Relaxed crystal structures

YSbTe (P4/nmm), relaxed in rev-vdW-DF2:
{"group": "P4/nmm", "origin": 2, "cell": {"a": 4.267, "c": 9.193}, "sites": [["Sb", "2a", 0.75, 0.25, 0], ["Y", "2c", 0.25, 0.25, 0.2745], ["Te", "2c", 0.25, 0.25, 0.6236]]}

ThSbTe (P4/nmm), relaxed in rev-vdW-DF2:
{"group": "P4/nmm", "origin": 2, "cell": {"a": 4.427, "c": 9.108}, "sites": [["Sb", "2a", 0.75, 0.25, 0], ["Th", "2c", 0.25, 0.25, 0.2661], ["Te", "2c", 0.25, 0.25, 0.6306]]}

ThSbTe (Immm), relaxed in rev-vdW-DF2:
{"group": "Immm", "cell": {"a": 4.304, "b": 6.185, "c": 14.547}, "sites": [["Th", "4i", 0, 0, 0.1385], ["Te", "4j", 0.5, 0, 0.2994], ["Sb", "4h", 0, 0.2639, 0.5]]}

ThSbTe2 (Amm2), relaxed in rev-vdW-DF2:
{"group": "Amm2", "cell": {"a": 4.405, "b": 4.41, "c": 25.596}, "sites": [["Sb", "2b", 0.5, 0, 0], ["Sb", "2a", 0, 0, 0.5013], ["Th", "2a", 0, 0, 0.0973], ["Te", "2b", 0.5, 0, 0.6379], ["Te", "2a", 0, 0, 0.2274], ["Th", "2b", 0.5, 0, 0.7674], ["Te", "2b", 0.5, 0, 0.3599], ["Te", "2a", 0, 0, 0.8603]]}

AcSbTe (P4/nmm), relaxed in rev-vdW-DF2:
{"group": "P4/nmm", "origin": 2, "cell": {"a": 4.503, "c": 9.94}, "sites": [["Sb", "2a", 0.75, 0.25, 0], ["Ac", "2c", 0.25, 0.25, 0.2784], ["Te", "2c", 0.25, 0.25, 0.6253]]}

AcSbTe (Cmce), relaxed in rev-vdW-DF2:
{"group": "Cmce", "cell": {"a": 6.396, "b": 6.381, "c": 19.832}, "sites": [["Ac", "8f", 0, 0.2408, 0.1395], ["Sb", "8d", 0.2676, 0, 0], ["Te", "8f", 0, 0.2416, 0.3129]]}

AcSbTe2 (Amm2), relaxed in rev-vdW-DF2:
{"group": "Amm2", "cell": {"a": 4.433, "b": 4.447, "c": 27.804}, "sites": [["Sb", "2b", 0.5, 0, 0], ["Sb", "2a", 0, 0, 0.5129], ["Ac", "2a", 0, 0, 0.1113], ["Te", "2b", 0.5, 0, 0.648], ["Te", "2a", 0, 0, 0.2359], ["Ac", "2b", 0.5, 0, 0.7735], ["Te", "2b", 0.5, 0, 0.371], ["Te", "2a", 0, 0, 0.8713]]}

AcSbTe (I4/mmm), relaxed in rev-vdW-DF2:
{"group": "I4/mmm", "cell": {"a": 4.517, "c": 19.742}, "sites": [["Sb", "4c", 0, 0.5, 0], ["Ac", "4e", 0, 0, 0.1385], ["Te", "4e", 0, 0, 0.3127]]}
